Relaxed structures from a DFT study of these cases:
- the reaction Si(CH3COO)3* + CH3COOH(g) → Si(CH3COO)4* + H* (on O) at a top Si atom (originally bonded to 4 O) on amorphous SiO2 with 1.4 free OH per nm²
- the reaction Si(CH3COO)4* + 4 H* (on O) → Si vacancy holding 4 H + Si(CH3COO)4(g) at a top Si atom (originally bonded to 4 O) on amorphous SiO2 with 1.4 free OH per nm²
- the reaction Si* + 4 CH3COOH(g) → Si vacancy holding 4 H + Si(CH3COO)4(g) at a top Si atom (originally bonded to 4 O) on amorphous SiO2 with 1.4 free OH per nm²
- a top Si atom (originally bonded to 4 O) carrying 3 CH3COO (the surface has 3 H on its O atoms) on amorphous SiO2 with 1.4 free OH per nm²
- a top Si atom (originally bonded to 4 O) carrying 4 CH3COO (the surface has 4 H on its O atoms) on amorphous SiO2 with 1.4 free OH per nm²

They can include metastable forms and reference structures, such as a clean host or a free molecule. Learned potentials proposed many of the starting structures, and made any amorphous part.

A slab (C8H24O66Si29), relaxed in r2SCAN+rVV10 with the first 34 atoms held:
127
Lattice="12.0481 0 0 -0.1842 12.0409 0 0 0 30" pbc="T T F"
H 6.495 8.504 6
H 1.397 2.37 6.221
H 5.891 4.253 6.189
H 11.44 11.547 6.235
O 0.269 11.591 6.618
O 0.771 2.226 6.933
O 8.161 3.645 7.092
H 10.633 4.226 7.212
Si 6.606 3.958 7.436
Si 6.571 8.685 7.449
Si 0.771 0.764 7.654
O 7.192 10.182 7.744
H 2.94 4.14 7.884
Si 9.444 3.98 8.027
O 5.941 2.668 8.148
O 7.549 7.546 8.092
O 5.076 8.57 8.086
O 2.237 0.405 8.21
O 6.488 5.182 8.481
O 9.145 0.083 8.704
O 11.695 0.874 8.784
O 9.067 5.368 8.81
O 3.884 10.753 8.875
O 9.703 2.679 8.951
Si 7.654 6.183 8.968
Si 7.948 10.878 9.001
Si 3.326 0.06 9.346
Si 10.2 1.178 9.301
Si 4.285 9.267 9.312
O 8.806 9.659 9.647
O 2.968 8.441 9.835
O 6.863 11.426 10.101
O 5.329 9.28 10.562
O 2.308 11.819 10.685
Si 2.982 4.286 9.338
O 2.912 5.875 9.507
O 4.458 1.171 9.65
Si 5.342 2.522 9.657
O 4.374 3.765 9.974
O 1.802 3.542 10.16
O 7.331 6.455 10.523
Si 2.892 7.032 10.603
O 6.488 2.6 10.805
O 10.272 1.049 10.908
Si 9.197 9.488 11.216
O 11.649 3.192 11.409
O 1.514 6.96 11.412
O 4.24 6.985 11.517
Si 1.194 3.28 11.643
O 10.666 10.014 11.561
O 8.968 3.163 11.74
O 9.058 7.956 11.72
Si 7.066 11.475 11.709
Si 10.375 2.348 11.894
Si 5.021 8.368 11.896
Si 7.547 2.428 12.013
Si 7.703 7.073 11.955
O 7.883 0.849 12.119
O 8.133 10.329 12.098
Si 1.983 0.249 12.152
O 1.835 1.884 12.229
H 10.724 6.749 12.198
O 11.272 5.976 12.379
O 6.463 7.966 12.516
O 0.367 11.645 12.505
O 1.437 4.59 12.61
Si 0.812 6.117 12.605
O 5.805 11.261 12.692
O 3.992 9.176 12.822
Si 11.287 10.594 12.947
O 8.08 5.962 13.044
O 2.827 11.618 13.211
O 10.652 1.898 13.408
O 7.049 2.824 13.505
O 11.809 9.284 13.749
O 10.162 11.351 13.849
O 1.15 6.988 13.938
Si 3.342 10.222 13.873
H 7.848 10.239 14.227
Si 5.883 11.269 14.348
Si 10.223 0.805 14.525
Si 8.046 5.761 14.641
Si 0.886 8.457 14.593
O 2.18 9.419 14.633
O 6.135 0.749 14.861
O 8.693 1.152 14.937
Si 7.264 1.905 14.853
O 7.133 10.38 14.859
O 4.511 10.631 14.907
H 2.114 4.723 15.078
O 9.228 4.809 15.139
O 6.552 5.468 15.139
O 8.467 7.31 15.267
H 6.463 4.591 15.556
H 9.941 9.548 15.673
O 11.224 0.784 15.773
H 11.577 1.62 16.137
O 6.967 2.92 16.072
C 1.883 4.765 16.144
O 11.562 4.927 16.131
O 0.428 8.224 16.123
C 9.354 7.59 16.165
H 0.034 7.37 16.335
C 0.545 4.131 16.37
H 1.893 5.812 16.438
C 9.503 9.016 16.522
O 0.452 2.968 16.735
H 2.64 4.198 16.68
Si 9.89 4.891 16.673
O 10.084 6.728 16.724
H 8.513 9.447 16.678
H 7.36 2.818 16.956
O 9.794 3.132 17.04
O 8.342 5.309 17.449
H 10.153 9.131 17.381
H 5.937 6.105 17.934
C 10.304 3.329 18.204
C 7.528 4.753 18.321
O 10.556 4.557 18.421
H 10.869 1.354 18.632
O 7.596 3.59 18.689
C 6.47 5.704 18.798
C 10.53 2.24 19.165
H 6.94 6.548 19.304
H 5.782 5.2 19.471
H 9.568 2.018 19.632
H 11.245 2.542 19.925

A slab (C8H24O66Si29), relaxed in r2SCAN+rVV10 with the first 34 atoms held:
127
Lattice="12.0481 0 0 -0.1842 12.0409 0 0 0 30" pbc="T T F"
H 6.495 8.504 6
H 1.397 2.37 6.221
H 5.891 4.253 6.189
H 11.44 11.547 6.235
O 0.269 11.591 6.618
O 0.771 2.226 6.933
O 8.161 3.645 7.092
H 10.633 4.226 7.212
Si 6.606 3.958 7.436
Si 6.571 8.685 7.449
Si 0.771 0.764 7.654
O 7.192 10.182 7.744
H 2.94 4.14 7.884
Si 9.444 3.98 8.027
O 5.941 2.668 8.148
O 7.549 7.546 8.092
O 5.076 8.57 8.086
O 2.237 0.405 8.21
O 6.488 5.182 8.481
O 9.145 0.083 8.704
O 11.695 0.874 8.784
O 9.067 5.368 8.81
O 3.884 10.753 8.875
O 9.703 2.679 8.951
Si 7.654 6.183 8.968
Si 7.948 10.878 9.001
Si 3.326 0.06 9.346
Si 10.2 1.178 9.301
Si 4.285 9.267 9.312
O 8.806 9.659 9.647
O 2.968 8.441 9.835
O 6.863 11.426 10.101
O 5.329 9.28 10.562
O 2.308 11.819 10.685
Si 2.977 4.291 9.341
O 2.878 5.876 9.533
O 4.453 1.176 9.649
Si 5.336 2.527 9.654
O 4.375 3.775 9.968
O 1.806 3.531 10.162
O 7.329 6.453 10.523
Si 2.887 7.04 10.623
O 6.484 2.596 10.8
O 10.277 1.057 10.907
Si 9.186 9.475 11.22
O 11.646 3.216 11.398
O 1.534 6.99 11.476
O 4.25 6.986 11.513
Si 1.191 3.292 11.645
O 10.654 10.005 11.56
O 8.963 3.172 11.724
O 9.047 7.944 11.738
Si 7.066 11.48 11.708
Si 10.375 2.367 11.877
Si 5.024 8.37 11.896
Si 7.546 2.431 12.004
Si 7.693 7.055 11.963
Si 1.977 0.255 12.147
O 7.891 0.852 12.119
O 8.118 10.317 12.099
O 1.817 1.889 12.234
H 10.745 6.769 12.25
O 11.285 5.987 12.41
O 6.464 7.966 12.522
O 0.364 11.639 12.492
O 1.441 4.596 12.615
Si 0.826 6.128 12.657
O 5.797 11.28 12.683
O 4.005 9.19 12.818
Si 11.286 10.591 12.94
O 8.024 5.919 13.05
O 2.827 11.635 13.204
O 10.651 1.924 13.393
O 7.046 2.838 13.492
O 11.798 9.288 13.752
O 10.16 11.374 13.824
Si 3.337 10.232 13.861
O 1.133 6.982 14.009
H 7.725 10.097 14.165
Si 5.867 11.299 14.338
Si 10.211 0.823 14.491
Si 0.867 8.476 14.632
O 2.173 9.427 14.597
Si 7.926 5.765 14.653
O 6.122 0.778 14.849
O 7.144 10.447 14.85
O 8.701 1.206 14.946
Si 7.247 1.934 14.851
O 4.501 10.655 14.898
H 1.411 3.46 15.125
O 6.426 5.506 15.144
O 8.356 7.328 15.206
O 9.026 4.787 15.271
H 9.84 9.595 15.511
H 6.312 4.66 15.609
O 11.232 0.773 15.734
C 9.333 7.613 16.015
O 6.954 2.879 16.13
C 1.588 3.817 16.139
O 11.384 4.496 16.131
O 0.364 8.341 16.142
H 2.589 4.228 16.234
H 11.429 1.532 16.295
C 9.486 9.036 16.38
C 0.567 4.84 16.518
O 10.108 6.752 16.49
H 0.44 7.467 16.58
H 8.505 9.441 16.628
H 7.756 3.076 16.657
Si 9.864 4.911 16.712
H 1.475 2.966 16.815
O 0.823 5.87 17.107
O 9.357 3.308 17.224
H 10.214 9.146 17.176
H 8.744 0.752 17.581
O 8.319 5.551 17.771
C 10.029 2.4 17.943
O 11.225 2.448 18.129
C 9.141 1.298 18.44
O 10.315 5.292 18.475
C 9.118 5.642 18.75
H 8.289 1.709 18.983
H 9.71 0.622 19.072
C 8.731 6.135 20.09
H 7.658 6.287 20.149
H 9.253 7.075 20.276
H 9.066 5.429 20.849

A slab (C8H24O66Si29), relaxed in r2SCAN+rVV10 with the first 34 atoms held:
127
Lattice="12.0481 0 0 -0.1842 12.0409 0 0 0 30" pbc="T T F"
H 6.495 8.504 6
H 1.397 2.37 6.221
H 5.891 4.253 6.189
H 11.44 11.547 6.235
O 0.269 11.591 6.618
O 0.771 2.226 6.933
O 8.161 3.645 7.092
H 10.633 4.226 7.212
Si 6.606 3.958 7.436
Si 6.571 8.685 7.449
Si 0.771 0.764 7.654
O 7.192 10.182 7.744
H 2.94 4.14 7.884
Si 9.444 3.98 8.027
O 5.941 2.668 8.148
O 7.549 7.546 8.092
O 5.076 8.57 8.086
O 2.237 0.405 8.21
O 6.488 5.182 8.481
O 9.145 0.083 8.704
O 11.695 0.874 8.784
O 9.067 5.368 8.81
O 3.884 10.753 8.875
O 9.703 2.679 8.951
Si 7.654 6.183 8.968
Si 7.948 10.878 9.001
Si 3.326 0.06 9.346
Si 10.2 1.178 9.301
Si 4.285 9.267 9.312
O 8.806 9.659 9.647
O 2.968 8.441 9.835
O 6.863 11.426 10.101
O 5.329 9.28 10.562
O 2.308 11.819 10.685
Si 2.978 4.285 9.338
O 2.918 5.874 9.506
O 4.463 1.168 9.653
Si 5.344 2.522 9.659
O 4.362 3.754 9.979
O 1.782 3.544 10.152
O 7.315 6.443 10.519
Si 2.878 7.031 10.603
O 6.499 2.616 10.803
O 10.313 1.067 10.907
Si 9.195 9.48 11.219
O 1.488 6.93 11.395
O 11.64 3.273 11.474
O 4.215 6.993 11.532
O 10.666 10.007 11.563
Si 1.212 3.291 11.651
O 9.018 7.964 11.707
Si 7.077 11.485 11.706
O 8.991 3.173 11.754
Si 10.392 2.345 11.911
Si 7.693 7.072 11.948
Si 5.011 8.371 11.899
Si 7.558 2.437 12.012
O 7.908 0.862 12.094
H 10.863 5.36 12.099
O 8.142 10.343 12.099
Si 1.981 0.244 12.151
O 1.817 1.88 12.219
O 6.445 7.953 12.522
O 0.368 11.637 12.501
O 1.515 4.589 12.61
Si 0.861 6.112 12.648
O 11.3 6.055 12.597
O 5.817 11.29 12.693
O 3.993 9.199 12.821
Si 11.295 10.577 12.946
O 8.064 5.937 13.019
O 2.833 11.636 13.214
O 10.678 1.883 13.415
O 7.064 2.823 13.506
O 11.84 9.287 13.756
O 1.236 7.014 13.94
Si 3.354 10.243 13.879
O 10.171 11.337 13.851
H 7.846 10.22 14.2
Si 5.901 11.282 14.348
Si 10.239 0.787 14.532
Si 8.054 5.744 14.616
Si 0.92 8.472 14.602
O 2.201 9.449 14.657
O 7.152 10.387 14.847
O 6.156 0.757 14.873
O 8.712 1.154 14.932
Si 7.285 1.911 14.86
O 4.528 10.649 14.907
H 2.173 4.668 15.053
O 9.239 4.783 15.096
O 6.569 5.462 15.142
O 8.485 7.291 15.237
H 6.482 4.585 15.563
H 9.973 9.536 15.638
O 11.24 0.763 15.779
H 11.604 1.599 16.135
O 6.99 2.929 16.075
C 1.915 4.738 16.112
O 11.593 4.875 16.053
C 9.392 7.571 16.112
O 0.468 8.228 16.131
C 0.579 4.095 16.324
H 0.018 7.401 16.334
H 1.905 5.794 16.376
C 9.535 8.994 16.48
Si 9.93 4.873 16.615
O 10.144 6.708 16.644
H 8.544 9.42 16.638
O 0.491 2.937 16.705
H 2.666 4.195 16.68
H 7.383 2.847 16.963
O 9.824 3.121 17.011
H 10.185 9.107 17.342
O 8.401 5.316 17.418
H 6.045 6.202 18.035
C 10.348 3.328 18.167
C 7.599 4.782 18.314
O 10.615 4.557 18.365
H 10.953 1.372 18.622
O 7.624 3.606 18.652
C 6.612 5.77 18.862
C 10.571 2.25 19.141
H 7.147 6.589 19.346
H 9.599 2 19.573
H 5.944 5.289 19.569
H 11.25 2.574 19.923

A slab (C8H24O66Si29), relaxed in r2SCAN+rVV10 with the first 34 atoms held:
127
Lattice="12.0481 0 0 -0.1842 12.0409 0 0 0 30" pbc="T T F"
H 6.495 8.504 6
H 1.397 2.37 6.221
H 5.891 4.253 6.189
H 11.44 11.547 6.235
O 0.269 11.591 6.618
O 0.771 2.226 6.933
O 8.161 3.645 7.092
H 10.633 4.226 7.212
Si 6.606 3.958 7.436
Si 6.571 8.685 7.449
Si 0.771 0.764 7.654
O 7.192 10.182 7.744
H 2.94 4.14 7.884
Si 9.444 3.98 8.027
O 5.941 2.668 8.148
O 7.549 7.546 8.092
O 5.076 8.57 8.086
O 2.237 0.405 8.21
O 6.488 5.182 8.481
O 9.145 0.083 8.704
O 11.695 0.874 8.784
O 9.067 5.368 8.81
O 3.884 10.753 8.875
O 9.703 2.679 8.951
Si 7.654 6.183 8.968
Si 7.948 10.878 9.001
Si 3.326 0.06 9.346
Si 10.2 1.178 9.301
Si 4.285 9.267 9.312
O 8.806 9.659 9.647
O 2.968 8.441 9.835
O 6.863 11.426 10.101
O 5.329 9.28 10.562
O 2.308 11.819 10.685
Si 2.957 4.291 9.344
O 4.452 1.177 9.648
O 2.844 5.873 9.552
Si 5.329 2.531 9.652
O 4.355 3.771 9.968
O 1.775 3.527 10.155
O 7.323 6.437 10.522
Si 2.873 7.046 10.636
O 6.48 2.612 10.795
O 10.315 1.08 10.906
Si 9.189 9.472 11.224
O 11.625 3.305 11.466
O 1.528 6.997 11.509
O 4.241 6.986 11.517
O 10.653 10.013 11.579
O 8.965 3.191 11.714
Si 1.197 3.306 11.657
O 9.018 7.953 11.722
Si 7.077 11.489 11.706
Si 10.371 2.377 11.885
Si 5.029 8.365 11.895
Si 7.544 2.442 11.996
H 10.912 5.39 12.024
Si 7.699 7.048 11.96
Si 1.979 0.252 12.149
O 7.91 0.868 12.093
O 8.131 10.335 12.1
O 1.786 1.886 12.224
O 6.458 7.944 12.527
O 0.38 11.621 12.515
O 1.508 4.606 12.614
O 11.298 6.056 12.6
Si 0.859 6.135 12.715
O 5.812 11.297 12.684
O 4.016 9.204 12.803
O 8.037 5.888 13.025
Si 11.287 10.583 12.963
O 2.861 11.669 13.194
O 10.623 1.928 13.395
O 7.042 2.84 13.482
O 11.791 9.292 13.794
Si 3.362 10.257 13.843
O 10.173 11.383 13.853
O 1.154 6.997 14.062
H 7.747 10.097 14.152
Si 5.891 11.297 14.34
Si 10.19 0.83 14.504
Si 7.963 5.727 14.63
O 2.183 9.467 14.557
Si 0.891 8.509 14.657
O 7.171 10.448 14.841
O 6.129 0.774 14.853
Si 7.23 1.951 14.856
O 4.522 10.652 14.891
O 8.685 1.228 14.965
H 1.994 4.156 14.998
O 9.077 4.698 15.199
O 6.489 5.445 15.168
O 8.361 7.265 15.219
H 9.915 9.598 15.534
H 6.394 4.552 15.564
O 11.218 0.878 15.746
O 11.715 4.607 15.931
C 9.465 7.566 15.857
O 6.871 2.959 16.056
C 2.005 4.311 16.076
O 10.363 6.732 16.05
H 11.196 1.721 16.224
O 0.497 8.447 16.204
C 9.556 8.96 16.345
H 2.903 4.837 16.386
Si 10.14 4.797 16.435
H 1.985 3.322 16.543
C 0.793 5.061 16.516
H 8.564 9.315 16.617
H 0.468 7.59 16.663
H 7.378 2.964 16.91
O 10.13 3.134 16.976
H 10.276 9.026 17.154
O 0.79 5.962 17.323
O 9.512 5.439 17.843
C 9.453 2.555 17.966
H 10.384 0.659 18.078
O 8.287 2.821 18.215
C 10.226 1.526 18.723
H 11.202 1.924 18.996
C 9.873 5.18 19.124
O 10.84 4.52 19.403
H 9.67 1.227 19.606
H 7.933 5.376 19.941
H 8.849 6.874 19.907
C 8.925 5.803 20.095
H 9.261 5.62 21.11

A slab (C8H24O66Si29), relaxed in r2SCAN+rVV10 with the first 34 atoms held:
127
Lattice="12.0481 0 0 -0.1842 12.0409 0 0 0 30" pbc="T T F"
H 6.495 8.504 6
H 1.397 2.37 6.221
H 5.891 4.253 6.189
H 11.44 11.547 6.235
O 0.269 11.591 6.618
O 0.771 2.226 6.933
O 8.161 3.645 7.092
H 10.633 4.226 7.212
Si 6.606 3.958 7.436
Si 6.571 8.685 7.449
Si 0.771 0.764 7.654
O 7.192 10.182 7.744
H 2.94 4.14 7.884
Si 9.444 3.98 8.027
O 5.941 2.668 8.148
O 7.549 7.546 8.092
O 5.076 8.57 8.086
O 2.237 0.405 8.21
O 6.488 5.182 8.481
O 9.145 0.083 8.704
O 11.695 0.874 8.784
O 9.067 5.368 8.81
O 3.884 10.753 8.875
O 9.703 2.679 8.951
Si 7.654 6.183 8.968
Si 7.948 10.878 9.001
Si 3.326 0.06 9.346
Si 10.2 1.178 9.301
Si 4.285 9.267 9.312
O 8.806 9.659 9.647
O 2.968 8.441 9.835
O 6.863 11.426 10.101
O 5.329 9.28 10.562
O 2.308 11.819 10.685
Si 2.967 4.285 9.341
O 2.852 5.868 9.55
O 4.449 1.178 9.645
Si 5.331 2.527 9.653
O 4.37 3.778 9.964
O 1.799 3.512 10.152
O 7.341 6.436 10.535
Si 2.885 7.043 10.625
O 6.466 2.589 10.81
O 10.279 1.062 10.904
Si 9.183 9.483 11.22
O 11.635 3.234 11.39
O 1.534 7.032 11.485
O 4.253 6.983 11.511
Si 1.181 3.294 11.639
O 10.647 10.019 11.573
O 8.943 3.185 11.684
O 9.063 7.944 11.721
Si 7.067 11.475 11.715
Si 10.357 2.387 11.853
Si 5.035 8.363 11.892
Si 7.543 2.424 11.999
Si 7.721 7.049 11.968
Si 1.965 0.258 12.142
O 7.9 0.849 12.115
O 8.105 10.304 12.089
O 1.8 1.889 12.225
H 10.725 6.768 12.198
O 11.27 5.989 12.363
O 6.474 7.951 12.527
O 0.362 11.632 12.504
O 1.445 4.619 12.579
Si 0.807 6.137 12.626
O 5.793 11.296 12.695
O 4.026 9.182 12.827
Si 11.267 10.602 12.957
O 8.099 5.956 13.089
O 2.823 11.635 13.191
O 10.593 1.953 13.37
O 7.066 2.826 13.495
O 11.766 9.289 13.774
Si 3.335 10.238 13.843
O 10.157 11.395 13.847
O 1.074 6.976 14.002
Si 5.86 11.303 14.351
Si 10.219 0.855 14.487
H 7.236 9.561 14.485
Si 0.863 8.481 14.614
O 2.17 9.419 14.571
Si 8 5.858 14.701
O 6.175 0.763 14.891
Si 7.274 1.948 14.869
O 7.123 10.437 14.87
O 4.476 10.675 14.894
O 8.724 1.223 15.006
O 6.519 5.507 15.165
O 8.353 7.459 15.184
O 0.444 3.448 15.331
O 9.156 4.926 15.345
H 2.731 4.681 15.451
H 9.459 9.849 15.5
H 6.45 4.638 15.611
O 11.307 0.922 15.677
H 11.71 1.804 15.754
C 0.686 4.454 15.953
C 9.3 7.803 16.017
O 6.951 2.985 16.061
O 0.504 8.341 16.178
C 2.063 4.936 16.271
O 11.769 5.266 16.442
H -0.092 7.627 16.437
C 9.374 9.23 16.393
H 2.084 6.002 16.477
O 10.125 6.992 16.475
Si 10.136 4.998 16.648
H 7.474 2.947 16.899
H 8.432 9.511 16.866
O 10.286 3.33 17.015
H 10.22 9.398 17.051
H 2.408 4.399 17.16
O 7.725 6.368 17.82
C 9.65 2.635 17.946
H 10.972 0.988 17.975
O 8.456 2.757 18.179
O 9.677 5.351 18.228
C 8.523 5.919 18.61
C 10.524 1.68 18.689
H 11.341 2.231 19.16
H 9.948 1.144 19.437
C 8.35 5.898 20.094
H 8.236 4.86 20.411
H 7.47 6.467 20.375
H 9.241 6.293 20.584

A slab (C8H24O66Si29), relaxed in r2SCAN+rVV10 with the first 34 atoms held:
127
Lattice="12.0481 0 0 -0.1842 12.0409 0 0 0 30" pbc="T T F"
H 6.495 8.504 6
H 1.397 2.37 6.221
H 5.891 4.253 6.189
H 11.44 11.547 6.235
O 0.269 11.591 6.618
O 0.771 2.226 6.933
O 8.161 3.645 7.092
H 10.633 4.226 7.212
Si 6.606 3.958 7.436
Si 6.571 8.685 7.449
Si 0.771 0.764 7.654
O 7.192 10.182 7.744
H 2.94 4.14 7.884
Si 9.444 3.98 8.027
O 5.941 2.668 8.148
O 7.549 7.546 8.092
O 5.076 8.57 8.086
O 2.237 0.405 8.21
O 6.488 5.182 8.481
O 9.145 0.083 8.704
O 11.695 0.874 8.784
O 9.067 5.368 8.81
O 3.884 10.753 8.875
O 9.703 2.679 8.951
Si 7.654 6.183 8.968
Si 7.948 10.878 9.001
Si 3.326 0.06 9.346
Si 10.2 1.178 9.301
Si 4.285 9.267 9.312
O 8.806 9.659 9.647
O 2.968 8.441 9.835
O 6.863 11.426 10.101
O 5.329 9.28 10.562
O 2.308 11.819 10.685
Si 2.978 4.285 9.339
O 2.891 5.872 9.525
O 4.454 1.174 9.646
Si 5.338 2.524 9.657
O 4.374 3.771 9.968
O 1.802 3.528 10.153
O 7.333 6.445 10.529
Si 2.891 7.036 10.612
O 6.471 2.592 10.816
O 10.272 1.056 10.904
Si 9.184 9.488 11.219
O 11.641 3.214 11.386
O 1.523 6.993 11.441
O 4.247 6.986 11.516
Si 1.186 3.285 11.637
O 10.647 10.023 11.566
O 8.95 3.178 11.705
O 9.061 7.949 11.717
Si 7.063 11.477 11.715
Si 10.362 2.374 11.863
Si 5.028 8.366 11.896
Si 7.544 2.425 12.013
Si 7.716 7.059 11.96
Si 1.968 0.254 12.142
O 7.894 0.848 12.119
O 8.104 10.307 12.094
O 1.819 1.887 12.223
H 10.729 6.765 12.181
O 11.269 5.986 12.358
O 6.471 7.958 12.526
O 0.351 11.651 12.482
O 1.437 4.601 12.59
Si 0.808 6.119 12.605
O 5.791 11.291 12.698
O 4.014 9.177 12.837
Si 11.278 10.605 12.946
O 8.103 5.957 13.063
O 2.8 11.61 13.203
O 10.617 1.933 13.375
O 7.068 2.822 13.512
O 11.806 9.293 13.741
Si 3.326 10.222 13.867
O 10.181 11.377 13.862
O 1.118 6.971 13.962
H 7.376 9.677 14.323
Si 5.86 11.303 14.354
Si 10.231 0.841 14.498
Si 0.862 8.455 14.597
O 2.175 9.396 14.623
Si 8.125 5.843 14.671
O 6.165 0.763 14.902
Si 7.287 1.931 14.878
O 7.124 10.432 14.864
O 4.476 10.674 14.902
O 8.72 1.178 14.976
O 9.349 4.984 15.244
O 8.475 7.457 15.167
O 6.677 5.512 15.254
H 9.697 9.759 15.537
H 2.327 5.535 15.578
O 11.285 0.93 15.711
O 0.427 3.399 15.653
H 6.62 4.633 15.686
H 11.684 1.819 15.797
O 7.034 2.957 16.096
C 9.278 7.779 16.141
O 0.374 8.233 16.118
C 0.598 4.476 16.178
H 0.108 7.337 16.366
C 9.422 9.217 16.444
C 1.962 5.025 16.473
O 11.658 5.315 16.524
H 2.642 4.202 16.684
H 8.448 9.613 16.74
Si 9.982 5.038 16.788
O 9.908 6.942 16.822
H 7.515 2.807 16.949
O 10.1 3.355 17.054
H 10.172 9.363 17.213
H 1.945 5.742 17.291
O 8.312 5.203 17.678
C 9.673 2.553 18.013
H 11.232 1.14 18.053
O 8.485 2.391 18.259
C 10.756 1.835 18.748
O 10.175 5.297 18.694
C 8.91 5.317 18.797
H 11.517 2.546 19.072
H 10.346 1.291 19.595
H 7.351 6.116 19.976
C 8.185 5.424 20.08
H 7.769 4.44 20.307
H 8.854 5.731 20.878

A slab (C8H24O66Si29), relaxed in r2SCAN+rVV10 with the first 34 atoms held:
127
Lattice="12.0481 0 0 -0.1842 12.0409 0 0 0 30" pbc="T T F"
H 6.495 8.504 6
H 1.397 2.37 6.221
H 5.891 4.253 6.189
H 11.44 11.547 6.235
O 0.269 11.591 6.618
O 0.771 2.226 6.933
O 8.161 3.645 7.092
H 10.633 4.226 7.212
Si 6.606 3.958 7.436
Si 6.571 8.685 7.449
Si 0.771 0.764 7.654
O 7.192 10.182 7.744
H 2.94 4.14 7.884
Si 9.444 3.98 8.027
O 5.941 2.668 8.148
O 7.549 7.546 8.092
O 5.076 8.57 8.086
O 2.237 0.405 8.21
O 6.488 5.182 8.481
O 9.145 0.083 8.704
O 11.695 0.874 8.784
O 9.067 5.368 8.81
O 3.884 10.753 8.875
O 9.703 2.679 8.951
Si 7.654 6.183 8.968
Si 7.948 10.878 9.001
Si 3.326 0.06 9.346
Si 10.2 1.178 9.301
Si 4.285 9.267 9.312
O 8.806 9.659 9.647
O 2.968 8.441 9.835
O 6.863 11.426 10.101
O 5.329 9.28 10.562
O 2.308 11.819 10.685
Si 2.978 4.294 9.34
O 2.895 5.88 9.523
O 4.451 1.175 9.647
Si 5.334 2.524 9.652
O 4.371 3.771 9.969
O 1.799 3.548 10.164
O 7.34 6.44 10.533
Si 2.89 7.039 10.619
O 6.479 2.591 10.798
O 10.282 1.062 10.908
Si 9.191 9.48 11.217
O 11.635 3.232 11.395
O 1.528 6.979 11.457
O 4.248 6.987 11.518
Si 1.18 3.302 11.643
O 10.663 10.007 11.555
O 8.951 3.18 11.71
O 9.063 7.944 11.721
Si 7.075 11.473 11.714
Si 10.364 2.38 11.867
Si 5.032 8.367 11.894
Si 7.542 2.426 11.998
Si 7.717 7.053 11.968
Si 1.975 0.26 12.143
O 7.899 0.852 12.117
O 8.122 10.313 12.086
O 1.799 1.893 12.225
H 10.729 6.774 12.252
O 11.274 5.994 12.409
O 6.473 7.959 12.525
O 0.379 11.621 12.509
O 1.429 4.602 12.622
Si 0.814 6.137 12.649
O 5.803 11.289 12.696
O 4.018 9.193 12.819
Si 11.28 10.586 12.943
O 8.086 5.957 13.086
O 2.848 11.661 13.19
O 10.625 1.947 13.39
O 7.037 2.833 13.483
O 11.765 9.28 13.772
Si 3.343 10.253 13.84
O 10.16 11.387 13.811
O 1.131 7.012 13.986
Si 5.869 11.301 14.351
Si 10.195 0.825 14.473
Si 0.878 8.499 14.622
O 2.166 9.462 14.566
H 7.245 9.559 14.557
Si 8.003 5.899 14.704
O 6.158 0.767 14.884
Si 7.25 1.955 14.852
O 7.142 10.46 14.879
O 4.49 10.665 14.894
O 8.702 1.228 14.966
H 1.959 4.079 15.101
O 6.519 5.57 15.185
O 8.371 7.486 15.168
O 9.118 4.879 15.3
H 6.43 4.698 15.61
H 9.429 9.929 15.585
O 11.241 0.815 15.708
H 2.181 5.63 15.874
O 6.934 2.993 16.045
O 11.698 4.844 16.037
C 9.374 7.846 15.957
C 2.008 4.571 16.073
H 11.266 1.644 16.202
O 0.543 8.359 16.186
O 10.274 7.066 16.257
H 11.828 7.797 16.407
C 9.348 9.249 16.434
Si 10.137 4.683 16.53
H 2.813 4.162 16.675
C 0.714 4.417 16.792
H 7.376 2.92 16.919
O 10.089 3.041 16.908
H 8.386 9.454 16.903
H 10.173 9.419 17.119
O 7.895 6.356 17.784
O 0.566 3.983 17.905
C 9.505 2.5 17.997
O 9.834 5.261 18.047
H 10.657 0.734 18.133
O 8.352 2.745 18.291
C 8.756 5.931 18.511
C 10.394 1.587 18.763
H 11.322 2.11 18.999
H 9.89 1.242 19.661
C 8.785 6.058 19.997
H 9.74 6.476 20.317
H 7.958 6.676 20.333
H 8.708 5.06 20.435
